Relaxed structures from a DFT study of one Zn atom on free-standing monolayer 1H-WS2 with a vacancy of one W and three of its S neighbours (cut from the upper face)

They can include metastable forms and reference structures, such as a clean host or a free molecule. Learned potentials proposed many of the starting structures, and made any amorphous part.

A slab (S51W26Zn), relaxed in r2SCAN+rVV10:
78
Lattice="14.2655 8.2362 0 -14.2655 8.2362 0 0 0 17" pbc="T T F"
Zn 13.242 8.819 5.941
S -3.164 1.827 7.832
S -1.611 4.587 7.847
S 9.487 7.337 7.848
S -7.951 4.59 7.949
S -4.776 4.567 7.929
S 1.615 4.581 7.859
S 4.753 4.574 7.906
S 7.917 4.574 7.896
S -9.552 7.315 7.923
S -6.355 7.311 7.924
S -3.187 7.322 7.906
S -0.003 7.329 7.896
S 3.174 7.337 7.907
S 6.331 7.334 7.907
S -11.107 10.012 7.884
S -7.935 10.063 7.909
S -4.767 10.055 7.907
S -1.585 10.069 7.906
S 1.583 10.076 7.909
S 4.757 10.084 7.924
S 7.922 10.088 7.929
S -3.16 12.783 7.86
S 0.041 12.849 7.884
S 3.154 12.851 7.923
S 0.044 1.573 8.31
S -1.341 15.647 8.31
W -1.589 2.773 9.356
W 1.612 2.802 9.405
W 0 5.471 9.434
W 9.527 5.501 9.434
W 11.069 8.226 9.356
W -1.621 13.675 9.406
W -4.724 2.727 9.473
W 4.739 2.742 9.465
W -9.553 5.515 9.5
W -6.348 5.491 9.499
W -3.171 5.49 9.469
W 3.167 5.503 9.467
W 6.337 5.498 9.461
W -7.939 8.238 9.477
W -4.765 8.233 9.48
W -1.594 8.235 9.461
W 1.582 8.241 9.466
W 4.753 8.246 9.48
W 7.925 8.237 9.469
W -11.102 8.251 9.495
W -6.346 10.981 9.466
W -3.183 10.977 9.468
W -0.005 10.996 9.465
W 3.162 10.992 9.477
W 6.336 10.988 9.499
W 1.568 13.725 9.496
S -13.094 7.559 10.382
S -3.003 1.734 10.984
S 3.085 1.851 11.031
S -1.56 4.526 10.991
S -4.738 4.556 11.041
S 1.556 4.569 11.014
S 4.753 4.576 11.025
S 7.939 4.592 11.009
S -3.168 7.315 11.035
S -0.007 7.3 11.009
S 3.162 7.325 11.037
S 6.346 7.322 11.035
S 9.566 7.323 10.991
S -7.939 10.079 11.03
S -4.763 10.071 11.037
S -1.587 10.067 11.026
S 1.567 10.071 11.03
S 7.951 10.061 11.041
S -3.179 12.839 11.014
S -0.061 12.875 11.032
S -7.947 4.588 11.059
S -6.352 7.327 11.052
S -9.561 7.372 11.057
S 4.744 10.073 11.052
S 3.101 12.83 11.057

A slab (S51W26Zn), relaxed in r2SCAN+rVV10:
78
Lattice="14.2655 8.2362 0 -14.2655 8.2362 0 0 0 17" pbc="T T F"
S -3.174 1.832 6.902
S -1.596 4.56 6.895
S 1.618 4.597 6.895
S 4.751 4.566 6.948
S 7.916 4.569 6.939
S 0.001 7.332 6.939
S 9.517 7.338 6.894
S -11.102 9.973 6.935
S -1.579 10.075 6.948
S -3.172 12.772 6.895
S 0.077 12.865 6.935
S 0.091 1.738 6.958
S -7.939 4.583 6.992
S -4.765 4.569 6.969
S -9.557 7.295 6.958
S -6.353 7.311 6.97
S -3.177 7.313 6.955
S 3.179 7.332 6.956
S 6.343 7.331 6.955
S -7.937 10.06 6.952
S -4.76 10.053 6.956
S 1.584 10.08 6.952
S 4.757 10.082 6.97
S 7.926 10.078 6.969
S 3.169 12.865 6.958
S -1.463 15.524 6.955
W -1.554 2.73 8.421
W 1.565 2.792 8.404
W 11.123 8.217 8.421
W -1.636 13.721 8.403
W -4.736 2.734 8.52
W 4.734 2.738 8.506
W -9.539 5.507 8.546
W -6.34 5.489 8.542
W -3.155 5.471 8.511
W 0 5.469 8.473
W 3.166 5.489 8.511
W 6.338 5.491 8.506
W 9.528 5.501 8.473
W -11.103 8.201 8.544
W -7.949 8.234 8.519
W -4.758 8.23 8.525
W -1.587 8.238 8.506
W 1.585 8.242 8.511
W 4.759 8.242 8.525
W 7.949 8.233 8.511
W -6.345 10.978 8.511
W -3.171 10.986 8.511
W -0.004 11.004 8.506
W 3.16 11.003 8.519
W 6.341 10.982 8.542
W 1.612 13.751 8.544
Zn 13.834 8.481 8.681
S -12.962 7.484 9.813
S -3.061 1.767 10.028
S 3.052 1.85 10.042
S -1.538 4.498 10.036
S 1.543 4.543 10.042
S 9.601 7.318 10.036
S -3.163 12.865 10.042
S -0.077 12.905 10.042
S -7.933 4.58 10.106
S -4.732 4.56 10.088
S 4.75 4.566 10.072
S 7.943 4.59 10.054
S -6.351 7.328 10.092
S -3.158 7.306 10.076
S -0.004 7.298 10.054
S 3.164 7.317 10.079
S 6.359 7.318 10.076
S -9.552 7.36 10.105
S -7.947 10.076 10.072
S -4.755 10.073 10.079
S -1.579 10.075 10.072
S 1.566 10.08 10.072
S 4.743 10.072 10.092
S 7.95 10.054 10.088
S 3.115 12.828 10.105

A slab (S51W26Zn), relaxed in r2SCAN+rVV10:
78
Lattice="14.2655 8.2362 0 -14.2655 8.2362 0 0 0 17" pbc="T T F"
S -3.205 1.85 6.86
S -1.612 4.596 6.898
S 1.631 4.596 6.917
S 9.478 7.334 6.9
S -3.164 12.762 6.918
S 0.055 1.754 7.033
S -7.94 4.583 7.025
S -4.775 4.573 6.995
S 4.758 4.567 6.978
S -9.544 7.297 6.995
S -6.354 7.311 7.007
S -3.183 7.322 6.983
S 0.003 7.336 6.964
S 3.18 7.335 6.987
S 6.332 7.331 6.983
S -11.08 9.992 6.954
S -7.931 10.056 6.984
S -4.763 10.05 6.987
S -1.577 10.068 6.978
S 1.59 10.077 6.984
S 4.756 10.084 7.007
S 7.917 10.084 6.995
S -6.351 12.801 6.965
S 0.071 12.835 6.953
S 3.173 12.854 6.996
S -1.487 15.55 7.05
Zn -13.529 7.817 7.477
W -1.584 2.746 8.373
W 1.59 2.782 8.424
W 11.093 8.236 8.375
W -1.613 13.699 8.428
W -4.724 2.727 8.529
W 4.741 2.736 8.534
W -3.162 5.48 8.533
W 0.003 5.469 8.49
W 3.169 5.492 8.538
W 6.34 5.494 8.536
W -1.587 8.234 8.536
W 1.586 8.241 8.542
W 7.938 8.233 8.534
W -6.344 10.978 8.542
W -3.172 10.981 8.539
W 0.001 10.998 8.535
W -4.735 13.735 8.491
W -9.539 5.507 8.581
W -6.342 5.487 8.575
W -11.112 8.216 8.554
W -7.947 8.234 8.558
W -4.76 8.231 8.56
W 4.756 8.242 8.56
W 3.16 11.002 8.558
W 6.342 10.985 8.575
W 1.591 13.754 8.553
S -12.943 7.478 9.92
S -2.989 1.727 10.006
S -1.543 4.486 10.031
S 9.607 7.33 10.032
S 3.062 1.845 10.077
S -4.724 4.547 10.11
S 1.546 4.534 10.058
S -7.932 4.579 10.14
S 4.753 4.568 10.099
S 7.95 4.594 10.079
S -6.35 7.325 10.129
S -3.159 7.303 10.107
S -0.004 7.289 10.079
S 3.162 7.314 10.112
S 6.36 7.32 10.108
S -9.56 7.355 10.137
S -7.944 10.076 10.109
S -4.755 10.075 10.112
S -1.58 10.071 10.099
S 1.567 10.077 10.109
S 4.746 10.072 10.129
S 7.965 10.054 10.11
S 3.114 12.84 10.136
S -3.155 12.864 10.06
S -0.065 12.897 10.079

A slab (S51W26Zn), relaxed in r2SCAN+rVV10:
78
Lattice="14.2655 8.2362 0 -14.2655 8.2362 0 0 0 17" pbc="T T F"
S 0.013 1.93 6.803
S -1.669 15.486 6.807
S -11.074 10.062 6.936
S 0.01 12.785 6.937
S -1.614 4.603 6.971
S 1.615 4.642 6.954
S -9.435 7.303 6.963
S 0.002 7.346 7.05
S 9.467 7.323 6.972
S 11.057 10.083 6.957
S -3.216 12.743 6.956
S 3.217 12.746 6.965
S -4.754 4.57 7.057
S 4.761 4.555 7.055
S -6.312 7.312 7.07
S -3.167 7.328 7.072
S 3.178 7.325 7.071
S 6.33 7.305 7.072
S -4.76 10.049 7.071
S 4.772 10.036 7.07
S -7.923 10.062 7.06
S -1.57 10.063 7.056
S 1.584 10.057 7.061
S 7.925 10.059 7.057
S -6.366 12.789 7.05
S 6.372 12.787 7.054
S 1.412 15.65 7.336
W 1.532 2.774 8.377
W -11.014 8.186 8.45
Zn 13.764 8.523 8.401
W -1.64 13.748 8.38
W -1.563 2.745 8.455
W 11.101 8.208 8.456
W 1.663 13.672 8.451
W -6.325 5.482 8.627
W -3.155 5.476 8.611
W -0.003 5.469 8.558
W 3.16 5.469 8.607
W 6.334 5.472 8.627
W -7.92 8.218 8.616
W -4.745 8.231 8.644
W -1.578 8.241 8.628
W 1.586 8.235 8.628
W 4.759 8.22 8.644
W 7.94 8.221 8.611
W -9.551 10.948 8.589
W -6.344 10.971 8.628
W -3.163 10.991 8.608
W 0.004 11.024 8.591
W 3.184 10.976 8.616
W 6.35 10.963 8.627
W 9.528 10.965 8.599
W -4.743 13.731 8.559
W 4.751 13.723 8.572
S 2.936 1.705 10.047
S -0.013 13.066 10.048
S -1.535 4.477 10.111
S 1.533 4.468 10.089
S -9.565 7.309 10.135
S 9.615 7.318 10.111
S 11.221 9.988 10.076
S -3.108 12.9 10.09
S 3.148 12.855 10.136
S -4.729 4.546 10.18
S 4.726 4.527 10.173
S -6.343 7.313 10.197
S -3.148 7.301 10.194
S 0.002 7.281 10.167
S 3.159 7.29 10.193
S 6.363 7.302 10.194
S 7.958 10.048 10.18
S -7.966 10.052 10.173
S -4.74 10.082 10.193
S -1.563 10.106 10.174
S 1.572 10.099 10.174
S 4.756 10.063 10.197
S -6.311 12.82 10.167
S 6.327 12.813 10.166
